Relaxed structures from a DFT study of In on Si's site at the perfect screw dislocation in Si (Fd-3m)

They can include metastable forms and reference structures, such as a clean host or a free molecule. Learned potentials proposed many of the starting structures, and made any amorphous part.

The defect in the dipole's cell (InSi575, charge +1), relaxed in r2SCAN:
576
Lattice="20.3435 -18.8596 1.9249 19.8426 18.8596 -1.9245 0 0 15.3992" pbc="T T T"
Si 28.892 9.818 -0.95
Si 13.287 8.955 -0.691
Si 26.654 9.086 -0.73
Si 13.28 6.601 -0.626
Si 24.411 13.011 -0.57
Si 17.764 5.875 -0.46
Si 24.438 5.934 -0.529
Si 19.974 9.039 -0.488
Si 15.505 9.764 -0.548
Si 22.195 9.846 -0.53
Si 15.505 12.122 -0.512
Si 22.189 12.204 -0.478
Si 19.982 6.682 -0.448
Si 17.722 12.93 -0.436
Si 17.791 3.52 -0.322
Si 17.697 15.285 -0.301
Si 19.909 16.106 -0.284
Si 13.57 -0.453 0.046
Si 15.734 0.362 -0.032
Si 39.05 0.383 0.022
Si 19.847 18.457 -0.035
Si 5.594 0.441 0.082
Si 28.789 0.533 0.317
Si 13.505 -2.812 0.357
Si 26.775 -2.688 0.436
Si 5.485 2.785 0.358
Si 34.522 3.469 0.4
Si 32.302 2.648 0.527
Si 11.32 -3.701 0.643
Si 7.717 3.507 0.606
Si 11.308 -6.019 0.72
Si 7.71 5.881 0.699
Si 29.129 -6.7 0.806
Si 30.016 6.675 0.854
Si 30.024 9.033 0.927
Si 9.056 -6.683 1.047
Si 9.924 6.65 1.046
Si 9.926 9.013 0.962
Si 31.35 -3.667 1.126
Si 31.369 -5.989 1.153
Si 27.743 3.711 1.241
Si 27.759 6.025 1.17
Si 12.163 9.751 1.192
Si 25.546 9.855 1.245
Si 12.203 2.676 1.347
Si 14.411 5.839 1.345
Si 25.544 12.218 1.306
Si 6.762 -2.664 1.379
Si 16.632 6.641 1.44
Si 23.324 6.711 1.408
Si 16.628 8.998 1.393
Si 23.319 9.068 1.377
Si 18.847 9.804 1.437
Si 14.386 12.904 1.404
Si 4.543 -3.486 1.504
Si 25.566 2.806 1.528
Si 14.425 3.482 1.49
Si 21.105 5.906 1.484
Si 18.84 12.16 1.483
Si 21.056 12.968 1.47
Si 33.536 -2.814 1.57
Si 10.284 -0.55 1.601
Si 18.917 2.737 1.636
Si 21.127 3.549 1.615
Si 21.027 15.322 1.611
Si 25.498 0.448 1.839
Si 33.433 -0.464 1.851
Si 23.337 -0.374 1.907
Si 35.673 0.35 1.935
Si 2.195 0.418 1.911
Si 12.403 0.353 1.88
Si 18.988 0.386 1.9
Si 16.782 -0.431 1.951
Si 6.674 -0.34 2.028
Si 19.154 -16.124 2.188
Si 21.365 -15.309 2.204
Si 21.284 -3.537 2.196
Si 16.833 -2.784 2.18
Si 23.497 -2.716 2.234
Si 21.344 -12.954 2.332
Si 19.091 -6.699 2.332
Si 21.311 -5.89 2.339
Si 14.621 -3.588 2.287
Si 35.649 2.7 2.276
Si 4.361 3.576 2.284
Si 16.881 -12.22 2.376
Si 23.563 -12.153 2.404
Si 16.876 -9.861 2.424
Si 23.559 -9.797 2.431
Si 19.099 -9.056 2.378
Si 14.634 -5.942 2.418
Si 27.875 -3.52 2.4
Si 14.658 -13.026 2.471
Si 25.777 -6.644 2.487
Si 10.154 -2.773 2.51
Si 12.416 -9.087 2.625
Si 25.781 -8.994 2.566
Si 12.419 -6.74 2.631
Si 31.154 3.486 2.574
Si 28.014 -5.859 2.661
Si 8.812 2.867 2.653
Si 31.155 5.852 2.705
Si 8.709 0.561 2.93
Si 28.791 0.623 2.858
Si 28.894 9.831 2.906
Si 7.935 -5.865 3.039
Si 11.059 5.848 3.039
Si 32.517 -6.759 3.113
Si 28.89 2.921 3.088
Si 26.663 9.079 3.15
Si 7.946 -3.497 3.155
Si 11.06 3.481 3.18
Si 13.284 6.628 3.229
Si 26.663 6.723 3.163
Si 13.281 8.989 3.167
In 30.225 -2.693 3.254
Si 24.44 5.938 3.331
Si 15.506 9.775 3.303
Si 22.192 9.839 3.317
Si 15.504 12.132 3.341
Si 24.408 13.002 3.269
Si 17.758 5.868 3.388
Si 19.977 6.677 3.399
Si 19.972 9.033 3.359
Si 22.187 12.197 3.369
Si 17.721 12.939 3.417
Si 34.707 -3.601 3.468
Si 3.393 -2.716 3.485
Si 15.565 2.696 3.471
Si 17.78 3.511 3.524
Si 24.457 3.584 3.455
Si 36.922 -2.785 3.562
Si 22.248 2.771 3.56
Si 17.694 15.296 3.553
Si 19.905 16.109 3.569
Si 26.768 -0.32 3.709
Si 3.24 -0.377 3.825
Si 36.867 -0.431 3.802
Si 15.605 0.354 3.825
Si 22.295 0.421 3.825
Si 39.077 0.385 3.844
Si 19.83 18.46 3.838
Si 13.379 -0.46 3.927
Si 20.105 -0.399 3.852
Si 5.405 0.437 3.899
Si 32.488 0.379 3.911
Si 22.494 -16.092 4.103
Si 18.026 -15.349 4.144
Si 17.957 -3.568 4.118
Si 20.168 -2.75 4.093
Si 24.667 -3.478 4.212
Si 13.49 -2.804 4.205
Si 5.472 2.796 4.208
Si 18.006 -12.989 4.28
Si 24.69 -12.929 4.332
Si 20.227 -12.18 4.266
Si 20.223 -9.821 4.304
Si 22.447 -9.014 4.343
Si 15.758 -6.724 4.33
Si 22.447 -6.654 4.284
Si 17.977 -5.922 4.251
Si 26.906 -2.649 4.311
Si 30.328 -0.345 4.326
Si 34.531 3.507 4.261
Si 13.542 -12.238 4.44
Si 15.76 -9.081 4.364
Si 24.674 -5.84 4.378
Si 32.315 2.706 4.411
Si 26.913 -12.145 4.501
Si 13.541 -9.885 4.504
Si 26.917 -9.788 4.509
Si 11.258 -3.525 4.457
Si 7.657 3.686 4.492
Si 11.267 -5.9 4.556
Si 7.67 6.005 4.563
Si 29.145 -9.023 4.75
Si 29.157 -6.656 4.668
Si 30.022 6.656 4.696
Si 9.931 9.032 4.809
Si 30.021 9.018 4.77
Si 9.051 -6.666 4.905
Si 9.921 6.672 4.887
Si 31.42 -6.016 5.029
Si 27.804 5.897 5.045
Si 27.811 3.526 5.147
Si 12.166 9.763 5.073
Si 25.531 9.877 5.093
Si 31.56 -3.712 5.21
Si 6.771 -2.695 5.199
Si 12.213 2.647 5.223
Si 14.41 5.827 5.191
Si 16.629 8.996 5.241
Si 23.313 9.07 5.229
Si 25.53 12.23 5.159
Si 4.549 -3.502 5.341
Si 14.433 3.465 5.343
Si 21.098 5.909 5.332
Si 16.631 6.637 5.291
Si 23.316 6.713 5.26
Si 18.85 9.804 5.285
Si 18.845 12.162 5.33
Si 14.391 12.91 5.265
Si 21.064 12.972 5.319
Si 25.582 2.793 5.381
Si 33.688 -2.803 5.452
Si 8.688 0.531 5.451
Si 18.909 2.738 5.481
Si 21.119 3.553 5.461
Si 21.039 15.329 5.457
Si 6.57 -0.372 5.733
Si 33.667 -0.437 5.732
Si 18.969 0.385 5.724
Si 25.691 0.448 5.659
Si 16.78 -0.435 5.751
Si 23.468 -0.368 5.753
Si 2.195 0.416 5.809
Si 35.833 0.371 5.79
Si 12.299 0.322 5.874
Si 19.164 -16.123 6.031
Si 21.376 -15.313 6.049
Si 21.305 -3.526 6.044
Si 16.827 -2.785 6.019
Si 14.616 -3.594 6.13
Si 23.523 -2.71 6.092
Si 35.681 2.713 6.118
Si 4.358 3.575 6.138
Si 21.355 -12.956 6.179
Si 16.889 -12.203 6.229
Si 19.105 -9.046 6.23
Si 19.1 -6.69 6.183
Si 21.321 -5.881 6.189
Si 14.669 -12.999 6.331
Si 23.574 -12.152 6.253
Si 16.884 -9.847 6.276
Si 23.571 -9.795 6.281
Si 25.797 -6.645 6.342
Si 14.633 -5.948 6.258
Si 12.409 -9.087 6.447
Si 25.797 -9.009 6.411
Si 12.41 -6.731 6.433
Si 28.047 -3.491 6.37
Si 8.82 2.754 6.358
Si 28.023 -5.857 6.528
Si 10.161 -2.883 6.503
Si 31.13 3.487 6.451
Si 31.138 5.856 6.565
Si 28.891 9.817 6.749
Si 10.265 -0.577 6.78
Si 30.373 -0.533 6.759
Si 7.917 -5.861 6.897
Si 30.288 -2.858 6.944
Si 11.041 5.844 6.878
Si 32.515 -6.745 7.01
Si 7.914 -3.496 7.034
Si 11.028 3.476 7
Si 26.652 6.735 6.967
Si 13.289 8.952 7.01
Si 26.655 9.081 6.973
Si 28.92 2.765 7.091
Si 13.28 6.599 7.074
Si 24.411 13.011 7.131
Si 17.765 5.875 7.239
Si 24.439 5.93 7.171
Si 19.974 9.04 7.212
Si 15.506 9.765 7.154
Si 22.195 9.847 7.17
Si 15.508 12.123 7.191
Si 22.188 12.205 7.223
Si 3.413 -2.718 7.327
Si 15.582 2.702 7.327
Si 24.452 3.575 7.299
Si 19.982 6.682 7.252
Si 17.725 12.931 7.267
Si 34.771 -3.596 7.359
Si 36.96 -2.78 7.446
Si 22.24 2.769 7.399
Si 17.791 3.52 7.377
Si 17.726 15.286 7.414
Si 19.928 16.106 7.425
Si 32.417 0.344 7.617
Si 22.287 0.414 7.627
Si 13.568 -0.454 7.744
Si 3.37 -0.375 7.683
Si 20.082 -0.401 7.676
Si 26.672 -0.363 7.705
Si 36.881 -0.428 7.702
Si 15.734 0.36 7.665
Si 39.067 0.391 7.72
Si 19.854 18.459 7.666
Si 5.595 0.441 7.78
Si 20.161 -2.752 7.935
Si 22.489 -16.09 7.963
Si 18.047 -15.333 7.991
Si 17.949 -3.563 7.961
Si 28.775 0.556 8.045
Si 18.018 -12.979 8.127
Si 20.235 -12.176 8.112
Si 22.443 -6.659 8.136
Si 17.969 -5.919 8.099
Si 24.657 -3.501 8.071
Si 13.502 -2.812 8.054
Si 5.485 2.785 8.056
Si 34.533 3.481 8.102
Si 24.69 -12.929 8.19
Si 20.227 -9.82 8.152
Si 15.754 -9.079 8.215
Si 22.448 -9.016 8.19
Si 15.749 -6.722 8.18
Si 24.665 -5.858 8.225
Si 26.88 -2.691 8.2
Si 32.315 2.667 8.235
Si 13.528 -12.225 8.295
Si 11.317 -3.702 8.341
Si 7.716 3.507 8.304
Si 26.905 -12.128 8.398
Si 13.526 -9.862 8.353
Si 26.911 -9.777 8.386
Si 11.307 -6.02 8.419
Si 7.709 5.882 8.396
Si 29.151 -6.668 8.521
Si 29.146 -9.033 8.607
Si 30.016 6.674 8.555
Si 30.023 9.033 8.626
Si 9.055 -6.684 8.746
Si 9.924 6.648 8.743
Si 9.925 9.011 8.658
Si 31.364 -5.898 8.878
Si 27.763 6.013 8.879
Si 12.161 9.752 8.887
Si 25.546 9.854 8.946
Si 31.361 -3.521 8.982
Si 12.202 2.675 9.044
Si 27.753 3.695 8.956
Si 14.413 5.832 9.041
Si 25.544 12.218 9.006
Si 6.76 -2.664 9.08
Si 16.632 6.639 9.141
Si 23.324 6.71 9.107
Si 16.628 8.997 9.094
Si 23.319 9.067 9.077
Si 18.847 9.803 9.138
Si 14.378 12.908 9.103
Si 4.541 -3.485 9.205
Si 25.569 2.798 9.229
Si 14.425 3.475 9.189
Si 21.105 5.904 9.182
Si 18.839 12.159 9.185
Si 21.056 12.968 9.173
Si 33.592 -2.799 9.252
Si 10.283 -0.551 9.301
Si 18.916 2.735 9.334
Si 21.127 3.547 9.312
Si 21.031 15.322 9.322
Si 33.492 -0.454 9.549
Si 25.498 0.439 9.537
Si 16.781 -0.432 9.648
Si 23.334 -0.377 9.609
Si 2.199 0.418 9.611
Si 12.403 0.351 9.579
Si 18.987 0.384 9.597
Si 35.711 0.364 9.632
Si 6.672 -0.34 9.728
Si 19.162 -16.117 9.887
Si 21.372 -15.303 9.903
Si 21.281 -3.538 9.891
Si 16.83 -2.785 9.874
Si 23.491 -2.72 9.928
Si 21.35 -12.948 10.031
Si 19.09 -6.698 10.03
Si 21.308 -5.892 10.036
Si 14.618 -3.588 9.983
Si 35.66 2.708 9.977
Si 4.361 3.574 9.983
Si 16.886 -12.215 10.075
Si 23.568 -12.146 10.103
Si 16.878 -9.858 10.123
Si 23.567 -9.789 10.131
Si 19.099 -9.055 10.076
Si 14.632 -5.943 10.117
Si 14.663 -13.017 10.171
Si 25.792 -6.627 10.196
Si 28.045 -3.491 10.249
Si 10.153 -2.773 10.21
Si 12.415 -9.088 10.325
Si 25.787 -8.982 10.267
Si 12.417 -6.74 10.33
Si 31.155 3.489 10.274
Si 28.028 -5.859 10.381
Si 8.811 2.864 10.351
Si 31.153 5.853 10.406
Si 28.791 0.577 10.541
Si 8.707 0.559 10.63
Si 28.894 9.831 10.605
Si 7.935 -5.865 10.738
Si 11.058 5.841 10.735
Si 32.509 -6.757 10.797
Si 28.904 2.882 10.803
Si 7.945 -3.497 10.855
Si 30.247 -2.763 10.914
Si 11.059 3.476 10.878
Si 13.285 6.616 10.924
Si 26.662 6.722 10.864
Si 13.283 8.973 10.852
Si 26.663 9.078 10.85
Si 24.439 5.936 11.029
Si 15.502 9.773 11.004
Si 22.192 9.838 11.017
Si 15.495 12.131 11.037
Si 24.408 13.003 10.969
Si 17.758 5.865 11.087
Si 19.977 6.675 11.097
Si 19.972 9.031 11.059
Si 22.187 12.196 11.069
Si 17.713 12.937 11.119
Si 34.715 -3.595 11.167
Si 3.395 -2.716 11.191
Si 15.565 2.693 11.17
Si 17.78 3.508 11.223
Si 24.455 3.582 11.151
Si 36.927 -2.785 11.267
Si 22.245 2.771 11.258
Si 17.681 15.293 11.259
Si 19.896 16.108 11.278
Si 26.757 -0.332 11.415
Si 3.239 -0.377 11.527
Si 36.88 -0.431 11.504
Si 15.605 0.351 11.525
Si 22.288 0.421 11.523
Si 39.085 0.385 11.546
Si 19.826 18.458 11.544
Si 13.379 -0.46 11.627
Si 20.099 -0.4 11.55
Si 5.404 0.435 11.601
Si 32.496 0.358 11.585
Si 22.495 -16.092 11.803
Si 18.034 -15.342 11.845
Si 17.945 -3.57 11.813
Si 20.151 -2.753 11.781
Si 17.972 -5.924 11.949
Si 24.627 -3.488 11.912
Si 13.49 -2.804 11.905
Si 30.375 -0.546 11.85
Si 5.471 2.792 11.909
Si 18.009 -12.986 11.98
Si 24.687 -12.933 12.03
Si 20.229 -12.179 11.966
Si 20.221 -9.822 12.003
Si 22.443 -9.018 12.041
Si 15.755 -6.726 12.029
Si 22.436 -6.66 11.984
Si 26.845 -2.665 12.02
Si 34.52 3.489 11.962
Si 13.541 -12.239 12.141
Si 15.758 -9.082 12.064
Si 24.656 -5.85 12.075
Si 32.298 2.684 12.108
Si 26.909 -12.154 12.2
Si 13.54 -9.886 12.204
Si 26.909 -9.8 12.207
Si 11.258 -3.526 12.157
Si 7.656 3.679 12.191
Si 11.267 -5.9 12.256
Si 7.667 5.997 12.262
Si 29.143 -6.694 12.368
Si 30.02 6.657 12.397
Si 29.138 -9.051 12.453
Si 9.926 9.009 12.507
Si 30.02 9.019 12.47
Si 9.051 -6.665 12.605
Si 9.919 6.654 12.588
Si 31.394 -6.032 12.708
Si 27.803 5.894 12.744
Si 31.411 -3.713 12.755
Si 27.81 3.52 12.845
Si 12.163 9.736 12.753
Si 25.53 9.88 12.791
Si 6.773 -2.696 12.901
Si 12.213 2.646 12.923
Si 14.41 5.825 12.891
Si 16.628 8.994 12.94
Si 23.313 9.069 12.928
Si 25.53 12.232 12.857
Si 4.552 -3.501 13.044
Si 14.433 3.463 13.043
Si 21.097 5.908 13.032
Si 16.631 6.635 12.99
Si 23.314 6.713 12.958
Si 18.849 9.802 12.984
Si 18.843 12.159 13.028
Si 14.374 12.902 12.966
Si 21.062 12.971 13.018
Si 33.589 -2.814 13.095
Si 25.577 2.797 13.079
Si 8.689 0.53 13.151
Si 18.907 2.736 13.181
Si 21.117 3.553 13.159
Si 21.036 15.327 13.159
Si 33.658 -0.455 13.417
Si 6.57 -0.372 13.434
Si 18.966 0.384 13.424
Si 25.679 0.455 13.357
Si 16.778 -0.436 13.453
Si 23.456 -0.367 13.451
Si 2.192 0.414 13.512
Si 35.824 0.36 13.484
Si 12.3 0.321 13.574
Si 19.166 -16.124 13.732
Si 21.377 -15.315 13.75
Si 21.265 -3.532 13.736
Si 16.826 -2.786 13.719
Si 14.615 -3.594 13.831
Si 23.47 -2.713 13.768
Si 35.673 2.701 13.818
Si 4.355 3.569 13.839
Si 21.352 -12.959 13.879
Si 16.883 -12.212 13.928
Si 19.098 -9.052 13.929
Si 19.09 -6.696 13.883
Si 21.307 -5.887 13.886
Si 14.662 -13.014 14.031
Si 23.571 -12.158 13.953
Si 16.877 -9.855 13.976
Si 23.562 -9.803 13.979
Si 25.777 -6.662 14.035
Si 14.632 -5.948 13.959
Si 27.988 -3.511 14.048
Si 12.409 -9.088 14.148
Si 25.789 -9.022 14.11
Si 12.409 -6.731 14.133
Si 8.821 2.752 14.059
Si 31.122 3.484 14.148
Si 28.001 -5.876 14.219
Si 10.165 -2.883 14.204
Si 31.135 5.853 14.263
Si 30.355 -0.583 14.376
Si 10.266 -0.578 14.48
Si 7.918 -5.861 14.597
Si 30.234 -2.899 14.58
Si 11.041 5.841 14.581
Si 32.512 -6.783 14.669
Si 7.917 -3.496 14.735
Si 11.029 3.474 14.702
Si 26.649 6.742 14.66
Si 28.915 2.756 14.79
Si 34.68 -3.604 15.026
Si 3.412 -2.718 15.028
Si 15.582 2.703 15.03
Si 24.448 3.579 14.998
Si 36.9 -2.785 15.135
Si 22.238 2.772 15.099
Si 32.385 0.318 15.287
Si 22.283 0.419 15.328
Si 3.369 -0.376 15.384
Si 20.079 -0.4 15.378
Si 36.856 -0.435 15.405
Si 26.66 -0.348 15.398
Si 20.155 -2.751 15.638
Si 22.486 -16.093 15.664
Si 18.04 -15.34 15.69
Si 17.944 -3.564 15.666
Si 24.581 -3.515 15.734
Si 18.012 -12.986 15.827
Si 20.23 -12.182 15.812
Si 22.428 -6.67 15.832
Si 17.967 -5.92 15.8
Si 24.685 -12.936 15.89
Si 20.22 -9.827 15.851
Si 15.753 -9.081 15.916
Si 22.441 -9.025 15.889
Si 15.748 -6.724 15.881
Si 24.649 -5.868 15.918
Si 13.526 -12.229 15.994
Si 26.901 -12.14 16.098
Si 13.525 -9.865 16.052
Si 26.9 -9.793 16.084
Si 29.137 -9.057 16.304
